Relaxed structures from a DFT study of these cases:
- dichlorobis(cyclopentadienyl)hafnium adsorbed on a full inhibitor layer of aniline (bound by aniline → C6H6N* + ½ H2; 1.9 per nm²) on bare Ru(0001)
- the reaction [C6H6N]* + HfCp2Cl2 → Cl* + [C6H6N]Hf(C5H5)2Cl* (HfCp2Cl2 = dichlorobis(cyclopentadienyl)hafnium) at a full inhibitor layer of aniline (bound by aniline → C6H6N* + ½ H2; 1.9 per nm²) on bare Ru(0001)
- the reaction HfCp2Cl2 → C10H9Cl2Hf* + H* (by C-H scission; HfCp2Cl2 = dichlorobis(cyclopentadienyl)hafnium) at a full inhibitor layer of aniline (bound by aniline → C6H6N* + ½ H2; 1.9 per nm²) on bare Ru(0001)
- dichlorobis(cyclopentadienyl)hafnium adsorbed on a full inhibitor layer of aniline (bound by aniline → C6H6N* + ½ H2; 1.9 per nm²), less one molecule per cell, on bare Ru(0001)
- the reaction HfCp2Cl2 → Hf(C5H5)2Cl* + Cl* (HfCp2Cl2 = dichlorobis(cyclopentadienyl)hafnium) at a full inhibitor layer of aniline (bound by aniline → C6H6N* + ½ H2; 1.9 per nm²), less one molecule per cell, on bare Ru(0001)

They can include metastable forms and reference structures, such as a clean host or a free molecule. Learned potentials proposed many of the starting structures, and made any amorphous part.

A slab (C28Cl2H28HfN3Ru100), relaxed in r2SCAN+rVV10 with the first 50 atoms held:
162
Lattice="13.485 0 0 -6.7425 11.6784 0 0 0 27.5" pbc="T T F"
Ru 0 1.557 6
Ru 2.697 1.557 6
Ru 5.394 1.557 6
Ru 8.091 1.557 6
Ru 10.788 1.557 6
Ru -1.349 3.893 6
Ru 1.348 3.893 6
Ru 4.045 3.893 6
Ru 6.742 3.893 6
Ru 9.439 3.893 6
Ru -2.697 6.229 6
Ru 0 6.229 6
Ru 2.697 6.229 6
Ru 5.394 6.229 6
Ru 8.091 6.229 6
Ru -4.046 8.564 6
Ru -1.349 8.564 6
Ru 1.348 8.564 6
Ru 4.045 8.564 6
Ru 6.742 8.564 6
Ru -5.394 10.9 6
Ru -2.697 10.9 6
Ru 0 10.9 6
Ru 2.697 10.9 6
Ru 5.394 10.9 6
Ru 1.348 0.779 8.126
Ru 4.045 0.779 8.126
Ru 6.742 0.779 8.126
Ru 9.439 0.779 8.126
Ru 12.136 0.779 8.126
Ru 0 3.114 8.126
Ru 2.697 3.114 8.126
Ru 5.394 3.114 8.126
Ru 8.091 3.114 8.126
Ru 10.788 3.114 8.126
Ru -1.349 5.45 8.126
Ru 1.348 5.45 8.126
Ru 4.045 5.45 8.126
Ru 6.742 5.45 8.126
Ru 9.439 5.45 8.126
Ru -2.697 7.786 8.126
Ru 0 7.786 8.126
Ru 2.697 7.786 8.126
Ru 5.394 7.786 8.126
Ru 8.091 7.786 8.126
Ru -4.046 10.121 8.126
Ru -1.349 10.121 8.126
Ru 1.348 10.121 8.126
Ru 4.045 10.121 8.126
Ru 6.742 10.121 8.126
Ru 2.693 1.564 10.236
Ru 10.798 1.556 10.25
Ru -1.351 3.894 10.225
Ru 1.348 3.902 10.249
Ru 4.053 3.893 10.248
Ru 6.744 3.883 10.247
Ru 9.438 3.902 10.247
Ru 5.399 6.226 10.224
Ru -1.347 8.557 10.242
Ru 6.75 8.563 10.244
Ru -2.692 10.903 10.228
Ru 5.398 1.548 10.263
Ru -0.005 1.552 10.263
Ru 8.1 1.553 10.261
Ru -2.705 6.232 10.264
Ru 0.005 6.216 10.266
Ru 2.697 6.234 10.265
Ru 8.084 6.233 10.277
Ru -4.043 8.564 10.268
Ru 1.351 8.565 10.253
Ru 4.042 8.569 10.26
Ru -5.387 10.902 10.254
Ru -0.004 10.906 10.263
Ru 2.698 10.909 10.253
Ru 5.402 10.898 10.259
Ru 12.183 0.745 12.294
Ru 1.351 0.774 12.292
Ru 4.031 0.833 12.329
Ru 9.433 0.779 12.286
Ru 0.037 3.085 12.326
Ru 2.706 3.12 12.268
Ru 5.41 3.117 12.294
Ru 8.112 3.097 12.272
Ru 10.771 3.109 12.345
Ru 4.048 5.436 12.324
Ru -1.358 5.489 12.331
Ru 9.448 5.457 12.299
Ru -2.679 7.781 12.294
Ru 0.035 7.802 12.279
Ru 2.652 7.824 12.298
Ru 5.398 7.81 12.291
Ru -4.046 10.13 12.322
Ru -1.313 10.083 12.347
Ru 1.374 10.087 12.279
Ru 4.042 10.145 12.319
Ru 6.74 10.156 12.282
Ru 6.776 0.8 12.358
Ru 6.78 5.396 12.352
Ru 1.364 5.467 12.365
Ru 8.1 7.797 12.36
C 2.978 0.047 14.425
C -1.149 2.521 14.395
C 5.605 4.746 14.432
C 4.259 6.804 14.386
C 6.752 6.965 14.445
C 5.455 7.616 14.412
C -2.563 9.585 14.437
C 5.476 0.041 14.454
C 4.218 0.77 14.461
N 6.631 0.763 14.504
C 11.048 3.155 14.49
C 0.074 3.274 14.454
C -2.478 4.584 14.459
C 0.016 4.724 14.453
C -1.279 5.377 14.485
N 1.189 5.414 14.512
C 4.314 5.379 14.473
C 6.813 5.518 14.501
N 7.872 7.744 14.509
C -3.81 10.293 14.473
C -1.3 10.268 14.494
H 12.385 1.461 14.646
H 3.317 7.284 14.65
H 2.071 0.585 14.708
H 5.676 3.691 14.708
H 0.992 6.39 14.745
H -2.58 8.528 14.712
H 7.418 0.166 14.764
H 10.077 5.072 14.752
H 8.665 7.168 14.796
H 5.396 8.619 14.818
Cl 3.663 11.126 14.807
H 4.24 1.77 14.882
H 10.224 2.603 14.932
H 0.971 2.826 14.873
H 3.447 4.85 14.852
H 7.708 5.057 14.908
H -1.321 6.381 14.899
H -4.683 9.783 14.864
H -0.433 9.75 14.895
H 6.535 10.686 15.337
H 2.02 8.884 15.507
C 6.35 10.724 16.405
C 2.191 9.052 16.564
H -0.541 1.233 16.817
H 6.274 8.574 16.961
H 0.81 10.743 17.014
H 3.794 7.587 17.056
C 12.924 0.217 17.178
Hf 3.959 10.731 17.209
C 6.185 9.608 17.257
C 3.144 8.389 17.372
C 1.55 10.033 17.352
Cl 9.863 1.201 17.857
C 5.939 11.505 18.518
C 5.941 10.095 18.569
C 3.063 8.944 18.678
C 2.08 9.957 18.663
H 12.495 0.495 19.344
H 3.631 8.626 19.537
H 5.811 9.494 19.454
H 1.803 10.589 19.492

A slab (C28Cl2H28HfN3Ru100), relaxed in r2SCAN+rVV10 with the first 50 atoms held:
162
Lattice="13.485 0 0 -6.7425 11.6784 0 0 0 27.5" pbc="T T F"
Ru 0 1.557 6
Ru 2.697 1.557 6
Ru 5.394 1.557 6
Ru 8.091 1.557 6
Ru 10.788 1.557 6
Ru -1.349 3.893 6
Ru 1.348 3.893 6
Ru 4.045 3.893 6
Ru 6.742 3.893 6
Ru 9.439 3.893 6
Ru -2.697 6.229 6
Ru 0 6.229 6
Ru 2.697 6.229 6
Ru 5.394 6.229 6
Ru 8.091 6.229 6
Ru -4.046 8.564 6
Ru -1.349 8.564 6
Ru 1.348 8.564 6
Ru 4.045 8.564 6
Ru 6.742 8.564 6
Ru -5.394 10.9 6
Ru -2.697 10.9 6
Ru 0 10.9 6
Ru 2.697 10.9 6
Ru 5.394 10.9 6
Ru 1.348 0.779 8.126
Ru 4.045 0.779 8.126
Ru 6.742 0.779 8.126
Ru 9.439 0.779 8.126
Ru 12.136 0.779 8.126
Ru 0 3.114 8.126
Ru 2.697 3.114 8.126
Ru 5.394 3.114 8.126
Ru 8.091 3.114 8.126
Ru 10.788 3.114 8.126
Ru -1.349 5.45 8.126
Ru 1.348 5.45 8.126
Ru 4.045 5.45 8.126
Ru 6.742 5.45 8.126
Ru 9.439 5.45 8.126
Ru -2.697 7.786 8.126
Ru 0 7.786 8.126
Ru 2.697 7.786 8.126
Ru 5.394 7.786 8.126
Ru 8.091 7.786 8.126
Ru -4.046 10.121 8.126
Ru -1.349 10.121 8.126
Ru 1.348 10.121 8.126
Ru 4.045 10.121 8.126
Ru 6.742 10.121 8.126
Ru 2.693 1.564 10.237
Ru 10.798 1.556 10.249
Ru -1.351 3.895 10.225
Ru 1.348 3.902 10.249
Ru 4.053 3.893 10.249
Ru 6.744 3.883 10.247
Ru 9.438 3.902 10.247
Ru 5.399 6.226 10.224
Ru -1.347 8.557 10.242
Ru 6.749 8.563 10.244
Ru -2.693 10.903 10.228
Ru 5.398 1.548 10.263
Ru -0.005 1.553 10.262
Ru 8.1 1.553 10.261
Ru -2.705 6.232 10.264
Ru 0.004 6.216 10.267
Ru 2.697 6.234 10.264
Ru 8.085 6.233 10.277
Ru -4.043 8.565 10.268
Ru 1.351 8.565 10.253
Ru 4.042 8.569 10.26
Ru -5.387 10.902 10.254
Ru -0.004 10.906 10.263
Ru 2.698 10.909 10.254
Ru 5.402 10.898 10.259
Ru 12.183 0.745 12.294
Ru 1.351 0.775 12.292
Ru 4.032 0.833 12.328
Ru 9.433 0.778 12.286
Ru 0.036 3.086 12.325
Ru 2.706 3.119 12.269
Ru 5.409 3.117 12.294
Ru 8.112 3.098 12.272
Ru 10.771 3.109 12.341
Ru 4.049 5.437 12.323
Ru -1.359 5.491 12.333
Ru 9.449 5.457 12.299
Ru -2.679 7.782 12.294
Ru 0.035 7.802 12.279
Ru 2.651 7.824 12.298
Ru 5.398 7.81 12.292
Ru -4.046 10.131 12.322
Ru -1.313 10.083 12.347
Ru 1.374 10.087 12.279
Ru 4.042 10.145 12.319
Ru 6.74 10.156 12.282
Ru 6.776 0.8 12.358
Ru 6.78 5.396 12.353
Ru 1.365 5.466 12.364
Ru 8.1 7.798 12.36
C 2.978 0.044 14.431
C -1.162 2.529 14.392
C 5.606 4.747 14.43
C 4.262 6.804 14.393
C 6.753 6.965 14.446
C 5.456 7.616 14.414
C -2.56 9.584 14.438
C 5.476 0.042 14.454
C 4.217 0.768 14.462
N 6.631 0.764 14.503
C 11.039 3.17 14.488
C 0.066 3.274 14.452
C -2.477 4.601 14.461
C 0.017 4.724 14.453
C -1.273 5.385 14.488
N 1.194 5.408 14.512
C 4.315 5.38 14.474
C 6.814 5.518 14.501
N 7.873 7.745 14.509
C -3.808 10.291 14.476
C -1.298 10.268 14.495
H 12.365 1.469 14.642
H 2.07 0.58 14.714
H 5.677 3.692 14.707
H 1.003 6.384 14.747
H 3.32 7.285 14.655
H -2.577 8.527 14.712
H 7.418 0.169 14.765
H 3.447 4.849 14.849
H 10.08 5.094 14.752
H 8.666 7.169 14.795
H 5.399 8.621 14.817
Cl 3.65 11.124 14.804
H 4.238 1.769 14.879
H 10.212 2.624 14.93
H 0.958 2.82 14.875
H 7.709 5.058 14.908
H -1.308 6.39 14.899
H -4.683 9.778 14.859
H -0.43 9.752 14.894
H 6.524 10.718 15.336
H 2.016 8.875 15.51
C 6.339 10.753 16.405
C 2.192 9.041 16.566
H -0.576 1.26 16.818
H 3.81 7.589 17.046
H 6.287 8.601 16.958
H 0.797 10.718 17.028
C 12.899 0.243 17.179
Hf 3.947 10.734 17.206
C 6.186 9.634 17.255
C 3.155 8.384 17.367
C 1.546 10.014 17.361
Cl 9.825 1.195 17.844
C 5.918 11.527 18.518
C 5.935 10.116 18.567
C 3.075 8.934 18.675
C 2.084 9.938 18.668
H 12.466 0.513 19.345
H 3.65 8.618 19.531
H 5.812 9.513 19.452
H 1.806 10.565 19.501

A slab (C28Cl2H28HfN3Ru100), relaxed in r2SCAN+rVV10 with the first 50 atoms held:
162
Lattice="13.485 0 0 -6.7425 11.6784 0 0 0 27.5" pbc="T T F"
Ru 0 1.557 6
Ru 2.697 1.557 6
Ru 5.394 1.557 6
Ru 8.091 1.557 6
Ru 10.788 1.557 6
Ru -1.349 3.893 6
Ru 1.348 3.893 6
Ru 4.045 3.893 6
Ru 6.742 3.893 6
Ru 9.439 3.893 6
Ru -2.697 6.229 6
Ru 0 6.229 6
Ru 2.697 6.229 6
Ru 5.394 6.229 6
Ru 8.091 6.229 6
Ru -4.046 8.564 6
Ru -1.349 8.564 6
Ru 1.348 8.564 6
Ru 4.045 8.564 6
Ru 6.742 8.564 6
Ru -5.394 10.9 6
Ru -2.697 10.9 6
Ru 0 10.9 6
Ru 2.697 10.9 6
Ru 5.394 10.9 6
Ru 1.348 0.779 8.126
Ru 4.045 0.779 8.126
Ru 6.742 0.779 8.126
Ru 9.439 0.779 8.126
Ru 12.136 0.779 8.126
Ru 0 3.114 8.126
Ru 2.697 3.114 8.126
Ru 5.394 3.114 8.126
Ru 8.091 3.114 8.126
Ru 10.788 3.114 8.126
Ru -1.349 5.45 8.126
Ru 1.348 5.45 8.126
Ru 4.045 5.45 8.126
Ru 6.742 5.45 8.126
Ru 9.439 5.45 8.126
Ru -2.697 7.786 8.126
Ru 0 7.786 8.126
Ru 2.697 7.786 8.126
Ru 5.394 7.786 8.126
Ru 8.091 7.786 8.126
Ru -4.046 10.121 8.126
Ru -1.349 10.121 8.126
Ru 1.348 10.121 8.126
Ru 4.045 10.121 8.126
Ru 6.742 10.121 8.126
Ru -0.004 1.553 10.249
Ru 2.688 1.56 10.247
Ru 8.098 1.551 10.245
Ru -1.35 3.895 10.226
Ru 1.344 3.902 10.25
Ru 4.054 3.893 10.249
Ru 6.745 3.881 10.245
Ru 5.397 6.229 10.225
Ru -1.344 8.558 10.24
Ru 4.042 8.562 10.241
Ru -2.693 10.902 10.228
Ru 5.399 1.547 10.262
Ru 10.801 1.553 10.259
Ru 9.442 3.898 10.252
Ru -2.706 6.232 10.26
Ru 0.003 6.218 10.267
Ru 2.697 6.23 10.259
Ru 8.084 6.235 10.275
Ru -4.047 8.568 10.265
Ru 1.348 8.563 10.257
Ru 6.746 8.565 10.27
Ru -5.389 10.904 10.261
Ru -0.004 10.908 10.262
Ru 2.699 10.904 10.254
Ru 5.395 10.898 10.257
Ru 12.122 0.746 12.296
Ru 1.357 0.801 12.286
Ru 4.033 0.83 12.328
Ru 9.446 0.751 12.284
Ru 0.032 3.096 12.314
Ru 2.703 3.118 12.267
Ru 5.41 3.116 12.296
Ru 8.121 3.084 12.268
Ru 10.777 3.105 12.344
Ru 4.05 5.439 12.324
Ru 6.786 5.384 12.344
Ru 9.455 5.459 12.294
Ru -2.679 7.796 12.287
Ru 0.042 7.803 12.281
Ru 2.661 7.831 12.298
Ru 5.389 7.802 12.307
Ru -4.038 10.135 12.317
Ru -1.309 10.082 12.35
Ru 1.395 10.105 12.289
Ru 4.02 10.145 12.284
Ru 6.719 10.155 12.317
Ru 6.784 0.8 12.363
Ru -1.369 5.506 12.35
Ru 1.369 5.462 12.358
Ru 8.109 7.784 12.358
C 2.985 0.019 14.426
C -1.298 2.642 14.436
C -0.023 3.305 14.446
C 5.63 4.668 14.405
C -2.473 4.799 14.441
C 0.02 4.756 14.45
C 4.305 6.738 14.437
C 6.799 6.87 14.438
C 5.507 7.535 14.43
C -2.519 9.576 14.439
C 5.481 0.054 14.454
C 4.212 0.761 14.461
N 6.627 0.79 14.506
C 10.955 3.363 14.492
C 4.345 5.315 14.477
N 1.232 5.374 14.5
C 6.847 5.426 14.491
C -1.223 5.498 14.499
N 7.93 7.641 14.496
C -3.778 10.265 14.47
C -1.269 10.279 14.497
H 2.07 0.54 14.709
H 12.176 1.599 14.733
H 5.693 3.608 14.668
H 10.114 5.347 14.729
H 1.099 6.356 14.747
H 3.374 7.224 14.728
H -2.524 8.519 14.714
H 7.413 0.2 14.78
H 3.477 4.78 14.843
H 8.72 7.05 14.755
H -4.652 9.743 14.839
H 4.216 1.76 14.883
H 0.824 2.797 14.898
H 10.078 2.891 14.922
H 7.742 4.95 14.882
H -1.188 6.51 14.892
H 5.48 8.528 14.86
H -0.389 9.783 14.896
H 3.363 9.57 15.035
Cl 6.363 10.887 14.953
H 10.134 0.536 15.066
C 3.28 10.175 15.932
C 3.281 11.594 15.948
H 7.543 8.692 16.444
Hf 5.347 10.838 17.183
C 9.864 0.339 17.281
C 3.126 9.724 17.258
C 7.107 9.058 17.366
H 9.854 1.36 17.625
H 5.349 7.724 17.604
H 3.076 8.695 17.578
Cl -0.714 1.387 17.758
H -5.081 10.784 17.904
C 5.929 8.56 17.964
C 7.557 10.155 18.133
C 3.053 10.866 18.103
C 5.664 9.337 19.126
C 6.673 10.319 19.229
H 2.923 10.859 19.174
H 4.845 9.193 19.814
H 6.738 11.087 19.982

A slab (C28Cl2H28HfN3Ru100), relaxed in r2SCAN+rVV10 with the first 50 atoms held:
162
Lattice="13.485 0 0 -6.7425 11.6784 0 0 0 27.5" pbc="T T F"
Ru 0 1.557 6
Ru 2.697 1.557 6
Ru 5.394 1.557 6
Ru 8.091 1.557 6
Ru 10.788 1.557 6
Ru -1.349 3.893 6
Ru 1.348 3.893 6
Ru 4.045 3.893 6
Ru 6.742 3.893 6
Ru 9.439 3.893 6
Ru -2.697 6.229 6
Ru 0 6.229 6
Ru 2.697 6.229 6
Ru 5.394 6.229 6
Ru 8.091 6.229 6
Ru -4.046 8.564 6
Ru -1.349 8.564 6
Ru 1.348 8.564 6
Ru 4.045 8.564 6
Ru 6.742 8.564 6
Ru -5.394 10.9 6
Ru -2.697 10.9 6
Ru 0 10.9 6
Ru 2.697 10.9 6
Ru 5.394 10.9 6
Ru 1.348 0.779 8.126
Ru 4.045 0.779 8.126
Ru 6.742 0.779 8.126
Ru 9.439 0.779 8.126
Ru 12.136 0.779 8.126
Ru 0 3.114 8.126
Ru 2.697 3.114 8.126
Ru 5.394 3.114 8.126
Ru 8.091 3.114 8.126
Ru 10.788 3.114 8.126
Ru -1.349 5.45 8.126
Ru 1.348 5.45 8.126
Ru 4.045 5.45 8.126
Ru 6.742 5.45 8.126
Ru 9.439 5.45 8.126
Ru -2.697 7.786 8.126
Ru 0 7.786 8.126
Ru 2.697 7.786 8.126
Ru 5.394 7.786 8.126
Ru 8.091 7.786 8.126
Ru -4.046 10.121 8.126
Ru -1.349 10.121 8.126
Ru 1.348 10.121 8.126
Ru 4.045 10.121 8.126
Ru 6.742 10.121 8.126
Ru 2.687 1.564 10.238
Ru 10.801 1.551 10.244
Ru -1.346 3.898 10.224
Ru 1.344 3.906 10.247
Ru 4.054 3.891 10.236
Ru 6.742 3.882 10.24
Ru 9.444 3.902 10.239
Ru 5.398 6.228 10.228
Ru -1.352 8.56 10.236
Ru 4.041 8.565 10.24
Ru 6.747 8.564 10.242
Ru -2.695 10.901 10.223
Ru -0.006 1.555 10.266
Ru 5.403 1.551 10.259
Ru 8.096 1.552 10.261
Ru -2.703 6.235 10.261
Ru 0.003 6.218 10.262
Ru 2.699 6.232 10.273
Ru 8.086 6.235 10.267
Ru -4.046 8.562 10.261
Ru 1.347 8.572 10.254
Ru -5.385 10.908 10.257
Ru -0.003 10.911 10.281
Ru 2.702 10.901 10.262
Ru 5.397 10.895 10.263
Ru 12.189 0.748 12.303
Ru 1.348 0.777 12.302
Ru 4.022 0.839 12.308
Ru 9.433 0.795 12.291
Ru 0.037 3.097 12.326
Ru 2.708 3.131 12.259
Ru 5.409 3.135 12.291
Ru 8.121 3.098 12.26
Ru 10.786 3.117 12.314
Ru 6.803 5.377 12.343
Ru 9.464 5.462 12.285
Ru -2.689 7.795 12.288
Ru -0.002 7.799 12.263
Ru 2.633 7.786 12.302
Ru 5.431 7.761 12.318
Ru -4.057 10.12 12.326
Ru -1.339 10.101 12.327
Ru 1.355 10.102 12.311
Ru 6.751 10.146 12.279
Ru 6.758 0.805 12.371
Ru 4.059 5.441 12.355
Ru -1.366 5.505 12.361
Ru 1.38 5.466 12.351
Ru 8.092 7.781 12.36
Ru 4.052 10.227 12.402
H 4.082 8.658 13.161
C 2.822 0.106 14.379
C 5.315 0.074 14.427
C 4.073 0.817 14.437
C -1.168 2.656 14.401
C 11.062 3.359 14.44
C 5.868 4.413 14.416
C -2.385 4.801 14.421
C 6.837 6.727 14.447
C 5.496 7.271 14.407
C 4.158 10.937 14.369
H 9.096 0.614 14.543
N 6.491 0.769 14.486
C 0.088 3.346 14.455
C 0.104 4.796 14.455
C 4.531 4.952 14.494
C 7.005 5.296 14.491
N 1.307 5.429 14.507
C -1.151 5.519 14.505
C 4.36 6.355 14.451
N 7.886 7.61 14.5
C -2.748 9.63 14.452
C -1.472 10.298 14.47
C -3.978 10.352 14.476
H 1.916 0.658 14.65
H 12.317 1.609 14.694
H 6.035 3.37 14.698
H 10.192 5.329 14.715
H -2.772 8.58 14.746
H 7.954 4.895 14.837
H 1.156 6.409 14.751
H 3.412 6.755 14.78
H 8.729 7.113 14.788
Cl 1.702 8.901 14.822
H -4.869 9.858 14.849
H 7.212 0.158 14.866
H 4.103 1.817 14.856
H 0.955 2.856 14.886
H 10.208 2.878 14.901
H 3.717 4.337 14.863
H -1.133 6.531 14.901
H 5.378 8.223 14.908
H -0.631 9.794 14.931
C 10.026 0.23 14.974
H 6.005 10.036 15.273
C 5.156 10.701 15.375
C 10.546 0.665 16.223
C 4.959 11.579 16.483
Hf 3.046 10.05 16.564
H 2.853 6.867 16.802
H 10.108 1.403 16.877
H 5.332 7.893 16.985
H 5.601 11.674 17.345
C 3.157 7.686 17.435
Cl 1.121 11.243 17.383
C 4.459 8.235 17.52
C 2.321 8.402 18.317
H 1.259 8.257 18.445
C 4.427 9.277 18.484
H 5.27 9.866 18.805
C 3.107 9.38 18.972
H 2.747 10.102 19.688

A slab (C28Cl2H28HfN3Ru100), relaxed in r2SCAN+rVV10 with the first 50 atoms held:
162
Lattice="13.485 0 0 -6.7425 11.6784 0 0 0 27.5" pbc="T T F"
Ru 0 1.557 6
Ru 2.697 1.557 6
Ru 5.394 1.557 6
Ru 8.091 1.557 6
Ru 10.788 1.557 6
Ru -1.349 3.893 6
Ru 1.348 3.893 6
Ru 4.045 3.893 6
Ru 6.742 3.893 6
Ru 9.439 3.893 6
Ru -2.697 6.229 6
Ru 0 6.229 6
Ru 2.697 6.229 6
Ru 5.394 6.229 6
Ru 8.091 6.229 6
Ru -4.046 8.564 6
Ru -1.349 8.564 6
Ru 1.348 8.564 6
Ru 4.045 8.564 6
Ru 6.742 8.564 6
Ru -5.394 10.9 6
Ru -2.697 10.9 6
Ru 0 10.9 6
Ru 2.697 10.9 6
Ru 5.394 10.9 6
Ru 1.348 0.779 8.126
Ru 4.045 0.779 8.126
Ru 6.742 0.779 8.126
Ru 9.439 0.779 8.126
Ru 12.136 0.779 8.126
Ru 0 3.114 8.126
Ru 2.697 3.114 8.126
Ru 5.394 3.114 8.126
Ru 8.091 3.114 8.126
Ru 10.788 3.114 8.126
Ru -1.349 5.45 8.126
Ru 1.348 5.45 8.126
Ru 4.045 5.45 8.126
Ru 6.742 5.45 8.126
Ru 9.439 5.45 8.126
Ru -2.697 7.786 8.126
Ru 0 7.786 8.126
Ru 2.697 7.786 8.126
Ru 5.394 7.786 8.126
Ru 8.091 7.786 8.126
Ru -4.046 10.121 8.126
Ru -1.349 10.121 8.126
Ru 1.348 10.121 8.126
Ru 4.045 10.121 8.126
Ru 6.742 10.121 8.126
Ru 10.798 1.549 10.244
Ru 2.687 1.563 10.236
Ru -1.347 3.899 10.222
Ru 1.343 3.908 10.248
Ru 4.054 3.89 10.23
Ru 6.742 3.881 10.24
Ru 9.445 3.901 10.24
Ru 5.397 6.227 10.223
Ru -1.351 8.559 10.239
Ru 6.749 8.564 10.244
Ru -5.382 10.907 10.242
Ru -2.694 10.901 10.221
Ru -0.008 1.555 10.264
Ru 5.402 1.552 10.26
Ru 8.095 1.55 10.264
Ru -2.703 6.234 10.259
Ru 0.001 6.219 10.264
Ru 2.696 6.236 10.273
Ru 8.085 6.236 10.269
Ru -4.046 8.562 10.262
Ru 1.349 8.57 10.26
Ru 4.046 8.566 10.25
Ru -0.001 10.91 10.28
Ru 2.704 10.898 10.26
Ru 5.399 10.89 10.271
Ru 1.341 0.777 12.296
Ru 4.02 0.835 12.304
Ru 9.437 0.792 12.297
Ru 12.18 0.76 12.301
Ru 0.035 3.099 12.312
Ru 2.707 3.128 12.257
Ru 5.403 3.139 12.293
Ru 8.12 3.102 12.259
Ru 10.784 3.116 12.312
Ru 4.051 5.446 12.343
Ru 6.8 5.381 12.332
Ru 1.372 5.461 12.35
Ru 9.461 5.465 12.287
Ru -2.692 7.793 12.288
Ru -0.005 7.8 12.268
Ru 2.662 7.809 12.296
Ru 5.4 7.753 12.324
Ru -4.063 10.117 12.325
Ru -1.338 10.101 12.321
Ru 1.361 10.095 12.306
Ru 6.778 10.166 12.288
Ru 6.752 0.801 12.371
Ru -1.371 5.506 12.364
Ru 8.093 7.775 12.368
Ru 4.028 10.203 12.42
H 5.398 9.34 13.191
C 2.808 0.076 14.385
C 5.3 0.059 14.422
C 4.054 0.796 14.433
C -1.246 2.653 14.398
C 0.029 3.311 14.441
C 11.007 3.386 14.445
C 5.852 4.379 14.42
C -2.408 4.827 14.427
C 0.08 4.76 14.447
C 4.292 6.286 14.429
C 6.757 6.726 14.444
C 5.398 7.236 14.421
C -2.749 9.609 14.449
C 4.034 10.971 14.365
H 8.932 0.591 14.525
N 6.473 0.757 14.484
C 4.503 4.884 14.471
C 6.961 5.298 14.483
N 1.296 5.367 14.495
C -1.157 5.514 14.507
N 7.799 7.621 14.504
C -3.983 10.324 14.48
C -1.477 10.283 14.465
H 1.899 0.623 14.653
H 12.215 1.606 14.686
H 6.045 3.345 14.718
H 10.183 5.376 14.723
H -2.767 8.557 14.738
H 3.698 4.249 14.825
H 7.92 4.928 14.836
H 1.172 6.341 14.771
H 3.33 6.646 14.757
H 8.637 7.131 14.816
Cl 1.767 8.772 14.814
H -4.875 9.822 14.839
H 7.184 0.142 14.874
H 4.079 1.796 14.854
H 0.883 2.799 14.874
H 10.134 2.92 14.885
H -1.111 6.525 14.903
H -0.629 9.784 14.92
C 9.869 0.24 14.961
H 5.245 8.162 14.963
H 5.916 10.153 15.267
C 5.048 10.793 15.37
C 10.375 0.705 16.208
C 4.822 11.674 16.467
Hf 2.995 10.05 16.561
H 3.58 6.927 16.713
H 9.908 1.431 16.856
H 12.202 0.117 17.329
H 5.661 8.523 17.258
Cl 0.975 11.103 17.338
C 3.576 7.758 17.4
C 4.672 8.602 17.683
H 1.476 7.774 18.144
C 2.471 8.192 18.169
C 4.244 9.556 18.648
C 2.892 9.288 18.953
H 4.853 10.323 19.098
H 2.272 9.857 19.626
